Relaxed surfaces of YSc4O6 (Cmcm)

Miller indices refer to the conventional cell with roughly a = 3.1 Å, b = 10.2 Å, c = 15.6 Å. A slab's termination, or an adsorbate's site, needn't be the most stable one. Unless it was free, the lattice is the bulk crystal's, which may come from another functional.

A (130) slab (48 O, 32 Sc and 8 Y atoms), relaxed in RPBE:
88
Lattice="7.073 0 0 0 15.9502 0 0 0 25.0136" pbc="T T F"
O 6.18 3.988 7.62
Y 3.97 3.988 7.923
O 2.067 2.608 8.247
O 2.067 5.367 8.247
Sc 7.006 2.273 8.431
Sc 7.006 5.702 8.431
O 4.906 1.46 8.61
O 4.906 6.515 8.61
Sc 2.799 0.789 8.913
Sc 2.799 7.186 8.913
O 0.676 0.075 9.013
O 0.676 7.9 9.013
Sc 5.617 8.532 9.226
Sc 5.617 15.393 9.226
O 3.512 9.194 9.35
O 3.512 14.731 9.35
Sc 1.476 10.008 9.633
Sc 1.476 13.917 9.633
O 6.372 10.441 9.801
O 6.372 13.484 9.801
O 4.152 3.988 10.045
O 2.312 11.963 10.01
Y 4.703 11.963 10.04
Y 1.861 3.988 10.244
O 7.014 2.623 10.554
O 7.014 5.352 10.554
Sc 4.892 2.077 10.763
Sc 4.892 5.898 10.763
O 2.76 1.498 10.9
O 2.76 6.477 10.9
Sc 0.715 0.672 11.198
Sc 0.715 7.303 11.198
O 5.646 0.022 11.28
O 5.646 7.953 11.28
Sc 3.523 8.604 11.547
Sc 3.523 15.321 11.547
O 1.462 9.487 11.651
O 1.462 14.438 11.651
Sc 6.398 10.016 11.965
O 4.277 10.606 12.025
O 4.277 13.319 12.025
Sc 6.398 13.91 11.965
Y 2.375 11.963 12.37
O 2.012 3.988 12.497
O 0.094 11.963 12.516
Y 6.804 3.988 12.643
Sc 2.782 2.04 13.048
O 4.902 2.631 12.989
O 4.902 5.344 12.989
Sc 2.782 5.935 13.048
O 0.645 1.512 13.362
O 0.645 6.463 13.362
Sc 5.656 0.629 13.467
Sc 5.656 7.346 13.467
O 3.533 7.997 13.733
O 3.533 15.928 13.733
Sc 1.391 8.647 13.816
Sc 1.391 15.278 13.816
O 6.419 9.473 14.114
O 6.419 14.452 14.114
Sc 4.287 10.053 14.251
Sc 4.287 13.873 14.251
O 2.165 10.598 14.46
O 2.165 13.327 14.46
Y 0.245 11.963 14.769
Y 4.476 3.988 14.974
O 6.867 3.988 15.004
O 5.028 11.963 14.968
O 2.807 2.466 15.213
O 2.807 5.509 15.213
Sc 0.63 2.033 15.38
Sc 0.63 5.942 15.38
O 5.668 1.219 15.664
O 5.668 6.756 15.664
Sc 3.562 0.557 15.788
Sc 3.562 7.418 15.788
O 1.43 8.05 16.001
O 1.43 15.875 16.001
Sc 6.38 8.764 16.1
Sc 6.38 15.161 16.1
O 4.274 9.435 16.404
O 4.274 14.49 16.404
Sc 2.173 10.248 16.583
Sc 2.173 13.677 16.583
O 0.039 10.583 16.767
O 0.039 13.342 16.767
Y 5.21 11.963 17.09
O 2.999 11.963 17.394

A (130) slab with N added as an adsorbate (1 N, 48 O, 32 Sc and 8 Y atoms), relaxed in RPBE with the first 58 atoms held:
89
Lattice="7.073 0 0 0 15.9502 0 0 0 25.0136" pbc="T T F"
O 6.18 3.988 6.37
Y 3.97 3.988 6.673
O 2.067 2.608 6.997
O 2.067 5.367 6.997
Sc 7.006 2.273 7.181
Sc 7.006 5.702 7.181
O 4.906 1.46 7.36
O 4.906 6.515 7.36
Sc 2.799 0.789 7.663
Sc 2.799 7.186 7.663
O 0.676 0.075 7.763
O 0.676 7.9 7.763
Sc 5.617 8.532 7.976
Sc 5.617 15.393 7.976
O 3.512 9.194 8.1
O 3.512 14.731 8.1
Sc 1.476 10.008 8.383
Sc 1.476 13.917 8.383
O 6.372 10.441 8.551
O 6.372 13.484 8.551
O 4.152 3.988 8.795
O 2.312 11.963 8.76
Y 4.703 11.963 8.79
Y 1.861 3.988 8.994
O 7.014 2.623 9.304
O 7.014 5.352 9.304
Sc 4.892 2.077 9.513
Sc 4.892 5.898 9.513
O 2.76 1.498 9.65
O 2.76 6.477 9.65
Sc 0.715 0.672 9.948
Sc 0.715 7.303 9.948
O 5.646 0.022 10.03
O 5.646 7.953 10.03
Sc 3.523 8.604 10.297
Sc 3.523 15.321 10.297
O 1.462 9.487 10.401
O 1.462 14.438 10.401
Sc 6.398 10.016 10.715
Sc 6.398 13.91 10.715
O 4.277 10.606 10.775
O 4.277 13.319 10.775
Y 2.375 11.963 11.12
O 2.012 3.988 11.247
O 0.094 11.963 11.266
Y 6.804 3.988 11.393
O 4.902 2.631 11.739
O 4.902 5.344 11.739
Sc 2.782 2.04 11.798
Sc 2.782 5.935 11.798
O 0.645 1.512 12.112
O 0.645 6.463 12.112
Sc 5.656 0.629 12.217
Sc 5.656 7.346 12.217
O 3.533 7.997 12.483
O 3.533 15.928 12.483
Sc 1.391 8.647 12.566
Sc 1.391 15.278 12.566
O 6.347 9.453 12.769
O 6.409 14.511 12.837
O 2.209 10.561 12.966
Sc 4.333 13.841 13.023
Sc 4.276 10.127 13.154
O 2.164 13.317 13.265
Y 0.287 11.703 13.644
O 6.891 3.947 13.742
Y 4.544 4.061 13.712
O 5.05 11.975 13.795
O 2.792 5.429 13.906
O 2.831 2.48 13.963
Sc 0.67 2.057 14.102
Sc 0.519 5.993 14.172
O 5.551 6.508 14.267
O 5.695 1.259 14.432
Sc 3.613 0.601 14.499
O 1.475 7.76 14.501
Sc 3.484 7.256 14.573
Sc 6.431 15.221 14.817
O 1.472 15.939 14.768
O 4.133 9.226 15.1
O 4.316 14.588 15.189
Sc 2.206 13.809 15.299
O 6.912 10.692 15.546
O 0.156 13.453 15.515
O 2.969 12.166 16.119
Y 5.291 12.294 16.112
Sc 5.898 9.24 16.309
Sc 3.048 10.224 16.597
N 4.804 10.461 17.384

A (130) slab with N added as an adsorbate (1 N, 48 O, 32 Sc and 8 Y atoms), relaxed in RPBE with the first 58 atoms held:
89
Lattice="7.073 0 0 0 15.9502 0 0 0 25.0136" pbc="T T F"
O 6.18 3.988 6.37
Y 3.97 3.988 6.673
O 2.067 2.608 6.997
O 2.067 5.367 6.997
Sc 7.006 2.273 7.181
Sc 7.006 5.702 7.181
O 4.906 1.46 7.36
O 4.906 6.515 7.36
Sc 2.799 0.789 7.663
Sc 2.799 7.186 7.663
O 0.676 0.075 7.763
O 0.676 7.9 7.763
Sc 5.617 8.532 7.976
Sc 5.617 15.393 7.976
O 3.512 9.194 8.1
O 3.512 14.731 8.1
Sc 1.476 10.008 8.383
Sc 1.476 13.917 8.383
O 6.372 10.441 8.551
O 6.372 13.484 8.551
O 4.152 3.988 8.795
O 2.312 11.963 8.76
Y 4.703 11.963 8.79
Y 1.861 3.988 8.994
O 7.014 2.623 9.304
O 7.014 5.352 9.304
Sc 4.892 2.077 9.513
Sc 4.892 5.898 9.513
O 2.76 1.498 9.65
O 2.76 6.477 9.65
Sc 0.715 0.672 9.948
Sc 0.715 7.303 9.948
O 5.646 0.022 10.03
O 5.646 7.953 10.03
Sc 3.523 8.604 10.297
Sc 3.523 15.321 10.297
O 1.462 9.487 10.401
O 1.462 14.438 10.401
Sc 6.398 10.016 10.715
Sc 6.398 13.91 10.715
O 4.277 10.606 10.775
O 4.277 13.319 10.775
Y 2.375 11.963 11.12
O 2.012 3.988 11.247
O 0.094 11.963 11.266
Y 6.804 3.988 11.393
O 4.902 2.631 11.739
O 4.902 5.344 11.739
Sc 2.782 2.04 11.798
Sc 2.782 5.935 11.798
O 0.645 1.512 12.112
O 0.645 6.463 12.112
Sc 5.656 0.629 12.217
Sc 5.656 7.346 12.217
O 3.533 7.997 12.483
O 3.533 15.928 12.483
Sc 1.391 8.647 12.566
Sc 1.391 15.278 12.566
O 6.417 9.444 12.878
O 6.417 14.481 12.877
Sc 4.295 10.073 12.993
Sc 4.295 13.852 12.993
O 2.172 10.59 13.2
O 2.172 13.335 13.201
Y 0.254 11.962 13.528
O 6.723 3.988 13.569
Y 4.472 3.988 13.68
O 5.034 11.962 13.726
O 2.866 2.421 13.952
O 2.867 5.555 13.951
Sc 3.555 0.532 14.524
O 5.626 1.141 14.489
O 5.625 6.834 14.488
Sc 3.555 7.443 14.524
Sc 0.703 2.513 14.639
Sc 0.702 5.465 14.638
O 1.484 8.149 14.811
O 1.485 15.776 14.811
Sc 6.431 8.749 14.863
Sc 6.433 15.178 14.862
O 4.269 9.434 15.137
O 4.273 14.486 15.139
Sc 2.175 10.289 15.341
Sc 2.176 13.638 15.342
O 0.032 10.582 15.54
O 0.035 13.345 15.539
N 0.922 3.99 15.836
Y 5.228 11.97 15.856
O 3.032 11.963 16.205

A (130) slab with N added as an adsorbate (1 N, 48 O, 32 Sc and 8 Y atoms), relaxed in RPBE with the first 58 atoms held:
89
Lattice="7.073 0 0 0 15.9502 0 0 0 25.0136" pbc="T T F"
O 6.18 3.988 6.37
Y 3.97 3.988 6.673
O 2.067 2.608 6.997
O 2.067 5.367 6.997
Sc 7.006 2.273 7.181
Sc 7.006 5.702 7.181
O 4.906 1.46 7.36
O 4.906 6.515 7.36
Sc 2.799 0.789 7.663
Sc 2.799 7.186 7.663
O 0.676 0.075 7.763
O 0.676 7.9 7.763
Sc 5.617 8.532 7.976
Sc 5.617 15.393 7.976
O 3.512 9.194 8.1
O 3.512 14.731 8.1
Sc 1.476 10.008 8.383
Sc 1.476 13.917 8.383
O 6.372 10.441 8.551
O 6.372 13.484 8.551
O 4.152 3.988 8.795
O 2.312 11.963 8.76
Y 4.703 11.963 8.79
Y 1.861 3.988 8.994
O 7.014 2.623 9.304
O 7.014 5.352 9.304
Sc 4.892 2.077 9.513
Sc 4.892 5.898 9.513
O 2.76 1.498 9.65
O 2.76 6.477 9.65
Sc 0.715 0.672 9.948
Sc 0.715 7.303 9.948
O 5.646 0.022 10.03
O 5.646 7.953 10.03
Sc 3.523 8.604 10.297
Sc 3.523 15.321 10.297
O 1.462 9.487 10.401
O 1.462 14.438 10.401
Sc 6.398 10.016 10.715
Sc 6.398 13.91 10.715
O 4.277 10.606 10.775
O 4.277 13.319 10.775
Y 2.375 11.963 11.12
O 2.012 3.988 11.247
O 0.094 11.963 11.266
Y 6.804 3.988 11.393
O 4.902 2.631 11.739
O 4.902 5.344 11.739
Sc 2.782 2.04 11.798
Sc 2.782 5.935 11.798
O 0.645 1.512 12.112
O 0.645 6.463 12.112
Sc 5.656 0.629 12.217
Sc 5.656 7.346 12.217
O 3.533 7.997 12.483
O 3.533 15.928 12.483
Sc 1.391 8.647 12.566
Sc 1.391 15.278 12.566
O 6.365 9.39 12.892
O 6.365 14.535 12.892
O 2.203 10.59 12.997
O 2.203 13.335 12.997
Sc 4.256 10.166 13.191
Sc 4.256 13.76 13.191
Y 4.487 3.988 13.689
Y 0.41 11.963 13.66
O 6.847 3.988 13.764
O 5.059 11.963 13.872
O 2.822 2.477 13.963
O 2.822 5.499 13.963
Sc 0.636 2.082 14.119
Sc 0.636 5.893 14.119
O 5.691 1.235 14.363
O 5.691 6.74 14.363
O 1.361 0.146 14.608
Sc 3.469 0.521 14.57
Sc 3.469 7.454 14.57
O 1.361 7.829 14.608
Sc 6.431 8.651 14.992
Sc 6.431 15.274 14.992
O 4.415 9.23 15.051
O 4.415 14.695 15.051
O 0.021 10.553 15.479
O 0.021 13.372 15.479
Y 5.391 11.963 16.288
O 2.607 11.963 16.929
Sc 1.165 10.569 17.173
Sc 1.165 13.356 17.173
N 6.997 11.963 17.833

A (130) slab with N added as an adsorbate (1 N, 48 O, 32 Sc and 8 Y atoms), relaxed in RPBE with the first 58 atoms held:
89
Lattice="7.073 0 0 0 15.9502 0 0 0 25.0136" pbc="T T F"
O 6.18 3.988 6.37
Y 3.97 3.988 6.673
O 2.067 2.608 6.997
O 2.067 5.367 6.997
Sc 7.006 2.273 7.181
Sc 7.006 5.702 7.181
O 4.906 1.46 7.36
O 4.906 6.515 7.36
Sc 2.799 0.789 7.663
Sc 2.799 7.186 7.663
O 0.676 0.075 7.763
O 0.676 7.9 7.763
Sc 5.617 8.532 7.976
Sc 5.617 15.393 7.976
O 3.512 9.194 8.1
O 3.512 14.731 8.1
Sc 1.476 10.008 8.383
Sc 1.476 13.917 8.383
O 6.372 10.441 8.551
O 6.372 13.484 8.551
O 4.152 3.988 8.795
O 2.312 11.963 8.76
Y 4.703 11.963 8.79
Y 1.861 3.988 8.994
O 7.014 2.623 9.304
O 7.014 5.352 9.304
Sc 4.892 2.077 9.513
Sc 4.892 5.898 9.513
O 2.76 1.498 9.65
O 2.76 6.477 9.65
Sc 0.715 0.672 9.948
Sc 0.715 7.303 9.948
O 5.646 0.022 10.03
O 5.646 7.953 10.03
Sc 3.523 8.604 10.297
Sc 3.523 15.321 10.297
O 1.462 9.487 10.401
O 1.462 14.438 10.401
Sc 6.398 10.016 10.715
Sc 6.398 13.91 10.715
O 4.277 10.606 10.775
O 4.277 13.319 10.775
Y 2.375 11.963 11.12
O 2.012 3.988 11.247
O 0.094 11.963 11.266
Y 6.804 3.988 11.393
O 4.902 2.631 11.739
O 4.902 5.344 11.739
Sc 2.782 2.04 11.798
Sc 2.782 5.935 11.798
O 0.645 1.512 12.112
O 0.645 6.463 12.112
Sc 5.656 0.629 12.217
Sc 5.656 7.346 12.217
O 3.533 7.997 12.483
O 3.533 15.928 12.483
Sc 1.391 8.647 12.566
Sc 1.391 15.278 12.566
O 6.404 9.462 12.879
O 6.373 14.5 12.9
Sc 4.323 10.132 13.027
O 2.175 13.329 12.959
Sc 4.214 13.794 13.076
O 2.19 10.576 13.278
Y 0.223 12.06 13.638
Y 4.48 3.943 13.709
O 6.858 4.019 13.751
O 4.966 11.986 13.797
O 2.81 5.46 13.947
O 2.815 2.463 13.952
Sc 0.62 2.1 14.111
Sc 0.63 5.965 14.13
O 5.698 1.221 14.364
O 5.7 6.776 14.424
Sc 3.609 7.319 14.496
Sc 3.475 0.512 14.557
O 1.36 0.169 14.673
O 1.458 7.971 14.78
Sc 6.37 8.813 14.878
Sc 6.492 15.176 14.903
O 4.263 9.254 15.071
O 4.403 14.673 15.132
Sc 2.276 10.01 15.338
O 0.061 13.372 15.437
O 0.242 10.537 15.463
Y 4.529 12.544 16.246
O 2.603 11.49 16.578
Sc 0.487 12.081 16.969
N 5.85 12.154 17.764
